Relaxed structures from a DFT study of these cases:
- MoCl5 adsorbed on a full inhibitor layer of butanoic acid (bound by nPrCOOH + OH* → C4H7O2* + H2O; 3.4 per nm²) on amorphous SiO2 with 4.1 OH per nm²
- the reaction [C4H7O2]* + MoCl5 → Cl* + [C4H7O2]MoCl4 at a full inhibitor layer of butanoic acid (bound by nPrCOOH + OH* → C4H7O2* + H2O; 3.4 per nm²) on amorphous SiO2 with 4.1 OH per nm²
- the reaction O-H* + MoCl5 → O-MoCl4* + HCl at a full inhibitor layer of butanoic acid (bound by nPrCOOH + OH* → C4H7O2* + H2O; 3.4 per nm²) on amorphous SiO2 with 4.1 OH per nm²
- MoCl5 adsorbed on a full inhibitor layer of butanoic acid (bound by nPrCOOH + OH* → C4H7O2* + H2O; 3.4 per nm²), less one molecule per cell, on amorphous SiO2 with 4.1 OH per nm²
- the reaction O-H* + MoCl5 → O-MoCl4* + HCl at a full inhibitor layer of butanoic acid (bound by nPrCOOH + OH* → C4H7O2* + H2O; 3.4 per nm²), less one molecule per cell, on amorphous SiO2 with 4.1 OH per nm²
- the reaction [C4H7O2]* + MoCl5 → Cl* + [C4H7O2]MoCl4 at a full inhibitor layer of butanoic acid (bound by nPrCOOH + OH* → C4H7O2* + H2O; 3.4 per nm²), less one molecule per cell, on amorphous SiO2 with 4.1 OH per nm²

They can include metastable forms and reference structures, such as a clean host or a free molecule. Learned potentials proposed many of the starting structures, and made any amorphous part.

A slab (C20Cl5H42MoO65Si29, net moment 1 μB), relaxed in r2SCAN+rVV10 with the first 34 atoms held:
162
Lattice="12.0481 0 0 -0.1842 12.0409 0 0 0 30" pbc="T T F"
H 6.495 8.504 6
H 1.397 2.37 6.221
H 5.891 4.253 6.189
H 11.44 11.547 6.235
O 0.269 11.591 6.618
O 0.771 2.226 6.933
O 8.161 3.645 7.092
H 10.633 4.226 7.212
Si 6.606 3.958 7.436
Si 6.571 8.685 7.449
Si 0.771 0.764 7.654
O 7.192 10.182 7.744
H 2.94 4.14 7.884
Si 9.444 3.98 8.027
O 5.941 2.668 8.148
O 7.549 7.546 8.092
O 5.076 8.57 8.086
O 2.237 0.405 8.21
O 6.488 5.182 8.481
O 9.145 0.083 8.704
O 11.695 0.874 8.784
O 9.067 5.368 8.81
O 3.884 10.753 8.875
O 9.703 2.679 8.951
Si 7.654 6.183 8.968
Si 7.948 10.878 9.001
Si 3.326 0.06 9.346
Si 10.2 1.178 9.301
Si 4.285 9.267 9.312
O 8.806 9.659 9.647
O 2.968 8.441 9.835
O 6.863 11.426 10.101
O 5.329 9.28 10.562
O 2.308 11.819 10.685
Si 3.003 4.302 9.332
O 2.978 5.894 9.494
O 4.468 1.168 9.657
Si 5.351 2.521 9.656
O 4.377 3.756 9.987
O 1.802 3.584 10.148
O 7.299 6.461 10.514
Si 2.829 7.035 10.597
O 6.531 2.641 10.771
O 10.319 1.087 10.905
Si 9.206 9.479 11.215
O 1.384 6.828 11.314
O 11.723 3.27 11.517
O 10.687 10.003 11.492
O 4.12 7.042 11.597
O 9.042 3.174 11.74
Si 1.288 3.315 11.663
O 9.012 7.963 11.729
Si 7.105 11.472 11.715
Si 10.452 2.365 11.905
Si 7.673 7.082 11.946
Si 4.972 8.406 11.93
Si 7.603 2.453 11.963
Si 1.994 0.296 12.131
O 7.897 0.872 12.083
O 8.194 10.366 12.092
O 1.965 1.937 12.224
O 0.293 11.846 12.255
O 6.408 7.936 12.525
O 1.646 4.595 12.628
O 5.883 11.227 12.749
Si 1.115 6.137 12.766
Si 11.433 10.641 12.779
O 4.004 9.236 12.914
O 8 5.898 12.992
O 2.752 11.587 13.211
O 0.28 9.409 13.317
O 10.742 1.855 13.402
O 11.646 6.143 13.369
O 7.097 2.867 13.45
H 3.902 3.716 13.482
H 5.836 5.052 13.507
O 1.882 7.174 13.771
O 10.359 11.282 13.845
Si 3.344 10.285 13.973
H 4.527 6.033 14.166
C 5.168 5.158 14.357
Si 1.118 8.507 14.37
Si 5.9 11.361 14.391
Si 10.279 0.732 14.451
C 4.27 3.915 14.491
Si 8.505 5.68 14.503
O 9.163 4.23 14.681
O 6.16 0.874 14.765
O 8.748 1.09 14.836
Si 7.366 1.934 14.764
H 4.874 3.052 14.765
Si 11.206 6.565 14.903
O 9.602 6.806 14.91
O 2.278 9.486 14.905
O 7.182 10.496 14.964
O 4.518 10.782 14.952
O 0.969 0.178 15.07
H 2.412 3.184 15.285
H 2.529 4.946 15.299
C 3.093 4.024 15.449
O -0.022 7.899 15.359
O 7.204 5.882 15.535
H 9.324 3.921 15.608
C 5.937 5.526 15.581
H 9.52 9.914 15.699
O 11.068 0.89 15.902
O 11.693 5.308 15.862
C 0.329 0.549 16.024
O 7.155 2.839 16.108
C 7.633 10.687 16.246
H 3.417 4.002 16.49
H 8.536 8.829 16.635
C 8.849 9.878 16.563
O 5.35 5.547 16.666
H 2.924 0.485 16.82
O 7.087 11.458 16.994
Cl 5.545 8.493 17.089
C 7.917 2.929 17.235
O 9.066 3.311 17.172
C 11.547 5.445 17.219
H 11.57 9.945 17.2
C 0.872 0.695 17.408
H 2.003 11.038 17.363
H 1.186 4.229 17.485
C 2.25 0.069 17.574
H 0.911 1.77 17.621
Cl 2.821 6.952 17.577
O 10.887 6.342 17.675
H 11.687 3.466 17.828
C 9.535 10.345 17.841
H 9.629 11.434 17.806
C 0.223 4.384 17.979
C 10.9 9.703 18.031
H 0.141 0.286 18.112
H 10.831 8.617 18.077
H 6.704 1.59 18.269
Mo 4.979 6.682 18.42
C 7.156 2.571 18.459
H 6.315 3.274 18.499
H 8.887 10.126 18.693
Cl 7.18 6.237 18.914
C 2.814 0.302 18.967
H 9.703 1.511 19.019
H 11.372 10.05 18.953
H 3.609 11.874 19.071
H 2.928 1.369 19.174
Cl 4.222 4.679 19.335
C 0.393 4.686 19.464
H 0.795 5.697 19.572
H 8.457 0.477 19.72
C 7.964 2.586 19.745
H 1.976 11.922 19.735
C 8.964 1.439 19.821
H 8.474 3.548 19.838
H 1.158 4.011 19.856
H 10.38 5.202 19.9
H 10.788 3.509 20.204
C 11.159 4.534 20.268
Cl 4.692 7.885 20.288
H 7.262 2.523 20.58
H 9.498 1.444 20.772
H 11.331 4.762 21.321

A slab (C20Cl5H42MoO65Si29, net moment 1 μB), relaxed in r2SCAN+rVV10 with the first 34 atoms held:
162
Lattice="12.0481 0 0 -0.1842 12.0409 0 0 0 30" pbc="T T F"
H 6.495 8.504 6
H 1.397 2.37 6.221
H 5.891 4.253 6.189
H 11.44 11.547 6.236
O 0.269 11.591 6.618
O 0.771 2.226 6.933
O 8.161 3.645 7.092
H 10.633 4.226 7.212
Si 6.606 3.958 7.436
Si 6.571 8.685 7.449
Si 0.771 0.764 7.654
O 7.192 10.182 7.744
H 2.94 4.14 7.884
Si 9.444 3.98 8.027
O 5.941 2.668 8.148
O 7.549 7.546 8.092
O 5.076 8.57 8.086
O 2.237 0.405 8.21
O 6.488 5.182 8.481
O 9.145 0.083 8.704
O 11.695 0.874 8.784
O 9.067 5.368 8.81
O 3.884 10.753 8.875
O 9.703 2.679 8.951
Si 7.654 6.183 8.968
Si 7.948 10.878 9.001
Si 3.326 0.06 9.346
Si 10.2 1.178 9.301
Si 4.285 9.267 9.312
O 8.806 9.659 9.647
O 2.968 8.441 9.835
O 6.863 11.426 10.101
O 5.329 9.28 10.562
O 2.308 11.819 10.685
Si 3.003 4.296 9.334
O 3 5.891 9.476
O 4.472 1.164 9.658
Si 5.355 2.517 9.658
O 4.376 3.747 9.989
O 1.799 3.593 10.162
O 7.312 6.443 10.526
Si 2.848 7.027 10.582
O 6.537 2.638 10.773
O 10.325 1.086 10.905
Si 9.209 9.463 11.213
O 1.412 6.806 11.304
O 10.699 9.971 11.479
O 11.732 3.255 11.563
O 4.14 7.041 11.58
Si 1.299 3.307 11.681
O 9.012 7.948 11.736
Si 7.108 11.463 11.714
O 9.046 3.16 11.759
Si 10.455 2.346 11.928
Si 4.968 8.414 11.92
Si 7.602 2.445 11.971
Si 7.666 7.078 11.96
Si 1.991 0.285 12.133
O 7.898 0.863 12.077
O 8.201 10.359 12.089
O 1.971 1.923 12.229
O 0.292 11.828 12.264
O 6.417 7.981 12.501
O 1.679 4.58 12.648
Si 1.15 6.123 12.758
Si 11.441 10.605 12.769
O 5.888 11.216 12.755
O 3.993 9.235 12.903
O 7.911 5.937 13.076
O 2.746 11.585 13.222
O 11.671 6.157 13.32
O 0.309 9.384 13.296
O 10.732 1.799 13.419
H 4.126 5.422 13.444
O 7.087 2.841 13.46
H 5.644 4.636 13.798
O 1.909 7.159 13.769
O 10.344 11.217 13.827
Si 3.336 10.275 13.971
C 4.766 5.09 14.26
H 5.663 7.061 14.332
Si 10.25 0.659 14.444
Si 1.136 8.486 14.364
Si 5.887 11.351 14.394
H 3.742 3.209 14.521
Si 8.544 5.662 14.532
O 9.228 4.213 14.584
O 6.128 0.861 14.779
O 8.715 1.021 14.806
Si 7.352 1.9 14.767
Si 11.249 6.544 14.862
O 9.654 6.795 14.878
O 2.289 9.465 14.911
C 5.192 6.363 15.023
O 7.146 10.459 14.986
O 4.512 10.754 14.957
C 4.033 4.073 15.123
O 0.736 12.035 15.136
O -0.008 7.886 15.352
H 9.412 3.83 15.476
H 4.321 6.832 15.479
H 3.125 4.504 15.553
O 7.419 5.762 15.74
O 11.789 5.274 15.765
O 11.012 0.753 15.914
H 4.65 3.706 15.947
H 9.432 9.759 15.852
C 0.238 0.313 16.08
O 7.19 2.784 16.134
C 6.174 6.039 16.085
H 2.884 1.361 16.181
C 7.554 10.626 16.284
H 8.308 8.695 16.64
C 8.687 9.726 16.655
O 9.219 3.155 17.012
O 7.028 11.432 17.01
C 11.503 5.177 17.101
H 2.239 11.114 17.13
C 3.029 1.141 17.24
C 8.035 2.951 17.181
H 0.034 3.186 17.193
O 5.913 5.962 17.285
Cl 2.576 6.872 17.342
H 4.088 0.911 17.383
C 0.664 0.238 17.513
H 1.313 4.318 17.572
O 10.674 5.884 17.61
H 11.237 9.195 17.606
Cl 5.177 8.757 17.704
C 1.971 12.015 17.687
H 2.801 2.046 17.811
C 0.254 4.099 17.757
H 0.34 1.152 18.021
C 9.285 10.069 18.012
H 9.595 11.119 17.999
H -0.118 11.476 17.961
H 6.445 3.517 18.403
H 10.135 8.119 18.441
C 10.452 9.159 18.367
C 7.334 2.883 18.489
H 6.948 1.858 18.577
Mo 4.474 6.859 18.748
H 2.156 11.796 18.742
H 8.503 9.997 18.772
Cl 4.092 4.631 19.093
C -0.04 3.935 19.24
H 10.896 9.443 19.324
H 10.933 3.793 19.362
H 8.583 4.282 19.517
H 0.443 3.015 19.585
C 8.181 3.278 19.684
H 9.039 2.604 19.757
H -0.033 6.039 19.771
H 1.516 5.231 20.015
C 0.435 5.107 20.089
Cl 6.309 6.837 20.147
Cl 3.206 7.737 20.384
H 6.52 3.927 20.914
C 7.371 3.244 20.972
H 0.19 4.948 21.141
H 6.983 2.241 21.168
H 7.978 3.542 21.827

A slab (C20H42O65Si29), relaxed in r2SCAN+rVV10 with the first 34 atoms held:
156
Lattice="12.0481 0 0 -0.1842 12.0409 0 0 0 30" pbc="T T F"
H 6.495 8.504 6
H 1.397 2.37 6.221
H 5.891 4.253 6.189
H 11.44 11.547 6.236
O 0.269 11.591 6.618
O 0.771 2.226 6.933
O 8.161 3.645 7.092
H 10.633 4.226 7.212
Si 6.606 3.958 7.436
Si 6.571 8.685 7.449
Si 0.771 0.764 7.654
O 7.192 10.182 7.744
H 2.94 4.14 7.884
Si 9.444 3.98 8.027
O 5.941 2.668 8.148
O 7.549 7.546 8.092
O 5.076 8.57 8.086
O 2.237 0.405 8.21
O 6.488 5.182 8.481
O 9.145 0.083 8.704
O 11.695 0.874 8.784
O 9.067 5.368 8.81
O 3.884 10.753 8.875
O 9.703 2.679 8.951
Si 7.654 6.183 8.968
Si 7.948 10.878 9.001
Si 3.326 0.06 9.346
Si 10.2 1.178 9.301
Si 4.285 9.267 9.312
O 8.806 9.659 9.647
O 2.968 8.441 9.835
O 6.863 11.426 10.101
O 5.329 9.28 10.562
O 2.308 11.819 10.685
Si 3.005 4.293 9.331
O 3.007 5.889 9.462
O 4.472 1.163 9.658
Si 5.355 2.517 9.658
O 4.375 3.745 9.99
O 1.798 3.591 10.155
O 7.309 6.446 10.525
Si 2.851 7.022 10.57
O 6.534 2.633 10.776
O 10.324 1.088 10.906
Si 9.199 9.461 11.215
O 1.41 6.799 11.279
O 10.686 9.976 11.485
O 11.729 3.258 11.557
O 4.138 7.034 11.572
Si 1.296 3.305 11.673
O 9.003 7.949 11.737
Si 7.104 11.467 11.714
O 9.04 3.163 11.76
Si 10.45 2.352 11.925
Si 4.97 8.403 11.918
Si 7.598 2.446 11.976
Si 7.661 7.07 11.968
Si 1.989 0.284 12.132
O 7.901 0.864 12.082
O 8.19 10.359 12.091
O 1.966 1.921 12.225
O 0.292 11.822 12.266
O 6.406 7.963 12.516
O 1.68 4.578 12.638
Si 1.154 6.121 12.733
Si 11.431 10.608 12.772
O 5.877 11.232 12.75
O 3.989 9.231 12.893
O 7.93 5.931 13.072
O 2.744 11.582 13.222
O 11.676 6.164 13.292
O 0.286 9.38 13.309
O 10.728 1.808 13.417
O 7.076 2.835 13.466
H 4.093 5.492 13.501
O 1.919 7.16 13.74
H 5.628 4.716 13.784
O 10.346 11.229 13.838
Si 3.338 10.27 13.961
H 3.804 3.132 14.311
C 4.732 5.087 14.285
Si 1.139 8.476 14.346
Si 10.25 0.674 14.447
Si 5.885 11.348 14.39
O 9.212 4.231 14.586
Si 8.528 5.688 14.554
H 5.492 7.087 14.626
O 6.136 0.851 14.803
O 8.717 1.028 14.824
Si 7.35 1.904 14.776
Si 11.258 6.531 14.839
O 9.676 6.804 14.875
O 2.288 9.457 14.901
C 4.021 3.949 15.002
O 7.154 10.451 14.954
O 4.512 10.743 14.953
O 0.937 0.053 15.127
C 5.111 6.251 15.216
H 3.068 4.29 15.419
O 0.035 7.844 15.358
H 9.394 3.858 15.48
O 11.786 5.226 15.708
O 7.442 5.876 15.744
H 4.618 3.545 15.823
H 4.234 6.579 15.777
H 9.447 9.809 15.782
O 11.02 0.778 15.916
C 0.254 0.361 16.074
O 7.19 2.78 16.148
H 2.91 1.367 16.158
C 6.158 5.834 16.203
C 7.534 10.57 16.263
H 8.403 8.68 16.583
C 8.724 9.73 16.599
O 9.21 3.193 17.025
O 6.946 11.294 17.026
C 11.61 5.158 17.058
H 2.226 11.122 17.108
C 3.079 1.127 17.209
C 8.037 2.93 17.192
H 1.251 3.897 17.192
H 4.131 0.856 17.315
H 11.738 3.11 17.284
O 5.951 5.478 17.33
C 0.69 0.295 17.505
H 11.318 9.331 17.499
C 0.258 3.974 17.646
O 10.935 5.963 17.645
C 1.99 12.03 17.667
H 2.903 2.032 17.798
C 9.333 10.097 17.945
H 9.595 11.161 17.929
H 0.405 1.229 17.998
H -0.114 11.564 17.973
H 10.286 8.186 18.325
C 10.548 9.242 18.27
H 7.013 1.715 18.536
C 7.371 2.753 18.509
H 6.474 3.38 18.492
H 8.572 9.988 18.721
H 2.178 11.807 18.72
C 0.329 4.009 19.164
H 10.99 9.53 19.226
H 2.282 4.941 19.298
H 0.932 6.08 19.36
H 0.665 3.03 19.521
H 8.627 4.101 19.595
H 11.37 4.162 19.558
H 9.143 2.43 19.674
C 8.261 3.076 19.697
C 1.269 5.092 19.677
H 1.315 5.091 20.766
C 7.513 2.907 21.011
H 7.151 1.884 21.131
H 6.649 3.573 21.054
H 8.153 3.137 21.864

A slab (C20H42O65Si29), relaxed in r2SCAN+rVV10 with the first 34 atoms held:
156
Lattice="12.0481 0 0 -0.1842 12.0409 0 0 0 30" pbc="T T F"
H 6.495 8.504 6
H 1.397 2.37 6.221
H 5.891 4.253 6.189
H 11.44 11.547 6.235
O 0.269 11.591 6.618
O 0.771 2.226 6.933
O 8.161 3.645 7.092
H 10.633 4.226 7.212
Si 6.606 3.958 7.436
Si 6.571 8.685 7.449
Si 0.771 0.764 7.654
O 7.192 10.182 7.744
H 2.94 4.14 7.884
Si 9.444 3.98 8.027
O 5.941 2.668 8.148
O 7.549 7.546 8.092
O 5.076 8.57 8.086
O 2.237 0.405 8.21
O 6.488 5.182 8.481
O 9.145 0.083 8.704
O 11.695 0.874 8.784
O 9.067 5.368 8.81
O 3.884 10.753 8.875
O 9.703 2.679 8.951
Si 7.654 6.183 8.968
Si 7.948 10.878 9.001
Si 3.326 0.06 9.346
Si 10.2 1.178 9.301
Si 4.285 9.267 9.312
O 8.806 9.659 9.647
O 2.968 8.441 9.835
O 6.863 11.426 10.101
O 5.329 9.28 10.562
O 2.308 11.819 10.685
Si 3.006 4.302 9.332
O 2.987 5.895 9.483
O 4.468 1.168 9.658
Si 5.352 2.52 9.656
O 4.379 3.755 9.986
O 1.804 3.588 10.153
O 7.302 6.458 10.516
Si 2.836 7.03 10.592
O 6.532 2.635 10.772
O 10.327 1.098 10.905
Si 9.205 9.474 11.215
O 1.396 6.803 11.313
O 11.733 3.28 11.538
O 10.687 10.002 11.492
O 4.125 7.038 11.592
O 9.038 3.18 11.745
Si 1.301 3.314 11.67
O 9.01 7.96 11.727
Si 7.109 11.475 11.714
Si 10.452 2.377 11.904
Si 4.974 8.402 11.925
Si 7.6 2.456 11.968
Si 7.67 7.076 11.955
Si 1.998 0.293 12.132
O 7.905 0.874 12.082
O 8.193 10.366 12.091
O 1.968 1.931 12.226
O 0.298 11.842 12.272
O 6.41 7.949 12.521
O 1.692 4.58 12.643
Si 1.158 6.121 12.775
Si 11.429 10.635 12.782
O 5.886 11.238 12.753
O 4 9.243 12.897
O 7.981 5.911 13.018
O 2.76 11.597 13.218
O 0.274 9.398 13.315
O 10.728 1.852 13.399
O 11.704 6.097 13.408
O 7.082 2.854 13.456
O 1.917 7.187 13.754
O 10.338 11.276 13.832
H 5.812 5.074 13.857
H 3.807 3.858 13.956
Si 3.351 10.285 13.964
Si 10.264 0.724 14.438
Si 1.136 8.507 14.355
Si 5.905 11.348 14.394
Si 8.503 5.759 14.542
H 4.668 6.202 14.542
O 9.161 4.296 14.701
C 5.2 5.26 14.739
O 6.163 0.854 14.801
Si 7.359 1.927 14.769
O 9.646 6.884 14.84
O 8.74 1.076 14.85
C 4.198 4.123 14.941
Si 11.225 6.576 14.907
O 2.292 9.484 14.9
O 7.186 10.469 14.953
O 4.528 10.755 14.955
O 0.744 12.011 15.108
H 4.724 3.24 15.313
O 0.034 7.885 15.373
H 2.514 5.351 15.549
H 9.313 3.986 15.621
O 7.319 6.059 15.627
H 9.502 9.929 15.67
O 11.092 0.921 15.863
H 2.313 3.629 15.87
C 3.038 4.447 15.871
C 6.093 5.519 15.922
C 0.347 0.566 15.983
O 11.625 5.351 15.954
O 7.164 2.833 16.108
C 7.587 10.603 16.255
H 2.974 0.807 16.527
C 8.862 9.88 16.554
H 8.624 8.815 16.671
H 3.388 4.608 16.892
O 6.956 11.269 17.039
O 5.798 5.335 17.069
H 11.589 10.15 17.09
O 9.027 3.35 17.229
C 0.972 1.003 17.267
H 0.921 2.097 17.282
C 7.885 2.947 17.25
C 11.417 5.569 17.287
C 2.408 0.523 17.419
H 2.237 11.471 17.445
H 1.056 4.4 17.714
O 10.744 6.492 17.67
H 9.576 11.524 17.726
C 9.556 10.433 17.795
H 11.563 3.625 18.032
H 10.973 8.805 18.033
C 10.969 9.892 17.953
H 0.331 0.673 18.091
C 0.067 4.566 18.149
H 6.663 1.589 18.255
C 7.086 2.581 18.453
H 6.238 3.276 18.451
H 3.122 2.188 18.612
C 3.074 1.096 18.661
H 8.956 10.198 18.678
H 4.093 0.721 18.76
H 11.446 10.301 18.847
H 9.659 1.619 19.087
H 2.529 0.828 19.569
C 0.155 4.973 19.616
H 8.437 0.53 19.743
H 0.489 6.013 19.673
C 7.855 2.617 19.763
C 8.899 1.512 19.865
H 8.323 3.597 19.877
H 10.096 5.376 19.901
H 0.934 4.368 20.089
H 10.595 3.751 20.382
C 10.893 4.801 20.37
H 7.134 2.517 20.579
H 9.402 1.532 20.833
H 10.989 5.134 21.405

A slab (C20H42O65Si29), relaxed in r2SCAN+rVV10 with the first 34 atoms held:
156
Lattice="12.0481 0 0 -0.1842 12.0409 0 0 0 30" pbc="T T F"
H 6.495 8.504 6
H 1.397 2.37 6.221
H 5.891 4.253 6.189
H 11.44 11.547 6.235
O 0.269 11.591 6.618
O 0.771 2.226 6.933
O 8.161 3.645 7.092
H 10.633 4.226 7.212
Si 6.606 3.958 7.436
Si 6.571 8.685 7.449
Si 0.771 0.764 7.654
O 7.192 10.182 7.744
H 2.94 4.14 7.884
Si 9.444 3.98 8.027
O 5.941 2.668 8.148
O 7.549 7.546 8.092
O 5.076 8.57 8.086
O 2.237 0.405 8.21
O 6.488 5.182 8.481
O 9.145 0.083 8.704
O 11.695 0.874 8.784
O 9.067 5.368 8.81
O 3.884 10.753 8.875
O 9.703 2.679 8.951
Si 7.654 6.183 8.968
Si 7.948 10.878 9.001
Si 3.326 0.06 9.346
Si 10.2 1.178 9.301
Si 4.285 9.267 9.312
O 8.806 9.659 9.647
O 2.968 8.441 9.835
O 6.863 11.426 10.101
O 5.329 9.28 10.562
O 2.308 11.819 10.685
Si 3.006 4.295 9.332
O 2.996 5.889 9.473
O 4.469 1.165 9.656
Si 5.354 2.516 9.657
O 4.375 3.746 9.991
O 1.796 3.592 10.155
O 7.32 6.441 10.523
Si 2.851 7.027 10.577
O 6.536 2.626 10.768
O 10.332 1.092 10.907
Si 9.195 9.472 11.218
O 1.402 6.818 11.286
O 10.677 10 11.499
O 11.726 3.269 11.558
O 4.13 7.033 11.586
O 9.038 3.176 11.746
Si 1.293 3.308 11.671
O 9.017 7.956 11.734
Si 7.101 11.48 11.713
Si 10.444 2.362 11.917
Si 4.978 8.399 11.924
Si 7.599 2.451 11.971
Si 7.677 7.07 11.961
Si 1.991 0.282 12.136
O 7.916 0.871 12.081
O 8.172 10.356 12.088
O 1.96 1.923 12.223
O 0.293 11.828 12.29
O 6.415 7.944 12.499
O 1.669 4.588 12.636
Si 1.152 6.133 12.733
O 5.861 11.274 12.735
Si 11.4 10.639 12.797
O 3.991 9.239 12.884
O 7.996 5.92 13.043
O 2.742 11.584 13.232
O 11.677 6.159 13.324
O 10.705 1.848 13.423
O 7.073 2.866 13.447
O 0.224 9.395 13.366
H 4.161 5.503 13.827
O 1.897 7.175 13.752
O 10.293 11.278 13.826
Si 3.36 10.273 13.964
H 3.533 3.07 14.126
H 5.543 4.494 14.202
Si 10.199 0.718 14.45
Si 1.131 8.504 14.359
Si 5.892 11.377 14.379
Si 8.526 5.676 14.546
C 4.612 4.889 14.61
O 9.178 4.198 14.691
O 6.117 0.877 14.807
Si 7.3 1.969 14.794
O 8.684 1.114 14.851
Si 11.275 6.541 14.865
O 9.687 6.764 14.934
O 2.296 9.465 14.899
O 7.21 10.528 14.882
O 4.533 10.748 14.949
C 3.71 3.723 14.983
H 10.02 4.136 15.162
O 0.677 12.003 15.194
H 2.733 4.057 15.343
O 0.052 7.838 15.4
O 6.229 7.77 15.409
O 7.281 5.79 15.582
C 6.161 6.585 15.586
H 4.17 3.126 15.772
O 11.595 5.218 15.789
C 4.934 5.772 15.828
H 8.658 8.741 15.827
O 10.968 0.814 15.913
C 0.18 0.351 16.112
O 7.008 2.935 16.058
H 4.11 6.451 16.051
H 9.591 10.186 16.098
H 2.932 1.086 16.213
C 7.523 10.472 16.204
H 1.874 6.279 16.532
C 8.726 9.62 16.467
C 0.43 4.749 16.732
H 5.135 5.129 16.691
O 0.389 3.586 17.014
O 6.896 11.089 17.03
H 9.31 2.387 17.143
C 3.035 0.924 17.287
C 1.34 5.771 17.343
H 1.999 10.986 17.285
C 7.306 3.057 17.379
H 4.055 0.583 17.471
C 0.575 0.343 17.555
H 8.191 1.198 17.756
H 2.897 1.887 17.786
C 8.483 2.252 17.848
H 0.708 6.548 17.79
H 7.908 7.319 17.843
C 1.833 11.945 17.783
H 2.967 4.475 17.857
C 8.892 9.248 17.934
H 0.383 1.345 17.95
O 6.629 3.771 18.066
H 9.891 8.82 18.07
H 11.726 11.721 18.061
H 3.694 6.874 18.306
H 6.832 8.656 18.261
C 2.312 5.192 18.359
C 7.836 8.254 18.405
H 8.848 10.156 18.541
H 10.472 3.998 18.735
H 1.971 11.774 18.854
H 8.889 4.744 19.028
C 3.138 6.279 19.035
H 1.752 4.622 19.104
C 8.917 2.591 19.267
C 9.575 3.962 19.359
H 7.956 8.018 19.464
H 9.615 1.82 19.605
H 2.503 6.964 19.601
H 3.863 5.844 19.723
H 8.047 2.546 19.926
H 9.871 4.191 20.384

A slab (C20Cl5H42MoO65Si29, net moment 1 μB), relaxed in r2SCAN+rVV10 with the first 34 atoms held:
162
Lattice="12.0481 0 0 -0.1842 12.0409 0 0 0 30" pbc="T T F"
H 6.495 8.504 6
H 1.397 2.37 6.221
H 5.891 4.253 6.189
H 11.44 11.547 6.235
O 0.269 11.591 6.618
O 0.771 2.226 6.933
O 8.161 3.645 7.092
H 10.633 4.226 7.212
Si 6.606 3.958 7.436
Si 6.571 8.685 7.449
Si 0.771 0.764 7.654
O 7.192 10.182 7.744
H 2.94 4.14 7.884
Si 9.444 3.98 8.027
O 5.941 2.668 8.148
O 7.549 7.546 8.092
O 5.076 8.57 8.086
O 2.237 0.405 8.21
O 6.488 5.182 8.481
O 9.145 0.083 8.704
O 11.695 0.874 8.784
O 9.067 5.368 8.81
O 3.884 10.753 8.875
O 9.703 2.679 8.951
Si 7.654 6.183 8.968
Si 7.948 10.878 9.001
Si 3.326 0.06 9.346
Si 10.2 1.178 9.301
Si 4.285 9.267 9.312
O 8.806 9.659 9.647
O 2.968 8.441 9.835
O 6.863 11.426 10.101
O 5.329 9.28 10.562
O 2.308 11.819 10.685
Si 3.007 4.3 9.324
O 3.014 5.894 9.462
O 4.471 1.165 9.658
Si 5.357 2.52 9.672
O 4.373 3.75 9.985
O 1.79 3.603 10.131
O 7.335 6.396 10.548
Si 2.832 7.027 10.565
O 6.487 2.643 10.848
O 10.287 1.068 10.905
O 1.356 6.844 11.208
Si 9.203 9.462 11.211
O 11.686 3.25 11.455
O 10.696 9.977 11.461
Si 1.244 3.326 11.633
O 4.101 7.036 11.592
O 9.008 3.186 11.693
O 8.983 7.953 11.745
Si 7.108 11.468 11.713
Si 10.41 2.371 11.871
Si 4.945 8.41 11.912
Si 7.588 2.468 12.029
Si 7.651 7.059 11.981
Si 1.974 0.311 12.12
O 7.853 0.877 12.131
O 8.222 10.384 12.082
O 1.93 1.951 12.195
O 0.274 11.863 12.298
O 6.38 7.946 12.495
O 1.53 4.634 12.577
Si 1.033 6.187 12.654
O 5.878 11.139 12.708
Si 11.398 10.636 12.759
O 3.956 9.255 12.861
O 7.92 5.989 13.195
O 11.544 6.304 13.179
O 0.229 9.411 13.327
O 2.673 11.607 13.256
O 10.655 1.904 13.387
H 5.578 5.26 13.412
O 7.264 2.912 13.569
O 1.824 7.18 13.681
O 10.3 11.313 13.765
H 3.268 4.377 13.957
Si 3.325 10.285 13.951
H 4.509 3.127 14.054
H 4.056 6.934 14.242
Si 1.091 8.503 14.346
Si 5.909 11.3 14.347
Si 10.273 0.74 14.425
C 5.234 5.138 14.44
C 4.159 4.063 14.494
O 6.204 0.818 14.636
Si 11.14 6.607 14.748
Si 8.127 6.393 14.758
O 9.596 7.054 14.814
Si 7.364 1.893 14.851
O 2.285 9.442 14.865
O 7.211 10.475 14.928
O 4.502 10.794 14.905
O 8.789 1.096 14.955
H 6.087 4.791 15.031
C 4.705 6.456 14.981
O 6.992 7.448 15.243
O 0.013 7.814 15.353
H 3.877 3.842 15.523
C 5.629 7.534 15.478
O 0.789 3.542 15.593
O 11.369 5.222 15.556
O 11.269 0.923 15.732
H 4.046 6.272 15.835
H 9.589 10.367 15.757
O 0.07 10.969 15.932
O 8.133 5.332 16.045
C 0.434 4.581 16.069
O 5.237 8.48 16.092
C 0.137 0.061 16.311
O 7.066 2.616 16.273
H 8.826 8.917 16.252
C 7.567 10.585 16.252
C 8.905 9.974 16.514
O 4.957 2.006 16.848
H 10.692 2.36 16.806
H 1.584 6.159 16.848
H 1.588 1.427 16.93
H 2.466 10.524 16.937
O 6.854 11.149 17.041
C 6.101 2.112 17.169
C 1.049 5.282 17.239
C 0.896 0.724 17.413
H 3.381 11.967 17.384
H 2.809 4.051 17.469
H 9.841 0.26 17.72
Cl 10.22 3.097 17.767
Cl 5.668 5.038 17.822
H 0.237 5.691 17.846
Mo 7.829 5.871 17.806
H 10.528 9.759 17.831
C 2.705 11.195 17.759
C 9.503 10.129 17.909
H 0.192 1.35 17.965
Cl 9.951 6.805 17.973
C 1.974 4.412 18.076
H 7.612 1.204 18.276
H 1.421 3.524 18.397
C 1.448 11.814 18.352
C 6.709 1.776 18.485
Cl 6.975 7.805 18.517
H 3.245 10.614 18.509
C 9.502 11.54 18.486
H 8.997 9.46 18.605
H 0.757 11.03 18.68
H 5.376 0.163 18.928
H 7.057 2.717 18.921
H 3.051 6.057 18.993
H 8.552 11.762 18.968
H 1.894 0.35 19.243
H 3.99 2.241 19.173
H 10.288 11.656 19.235
C 2.482 5.174 19.292
C 5.778 1.041 19.437
Cl 8.266 4.747 19.706
H 3.137 4.55 19.901
H 1.653 5.508 19.919
C 4.648 1.909 19.978
H 6.384 0.668 20.268
H 5.043 2.798 20.477
H 4.045 1.359 20.704
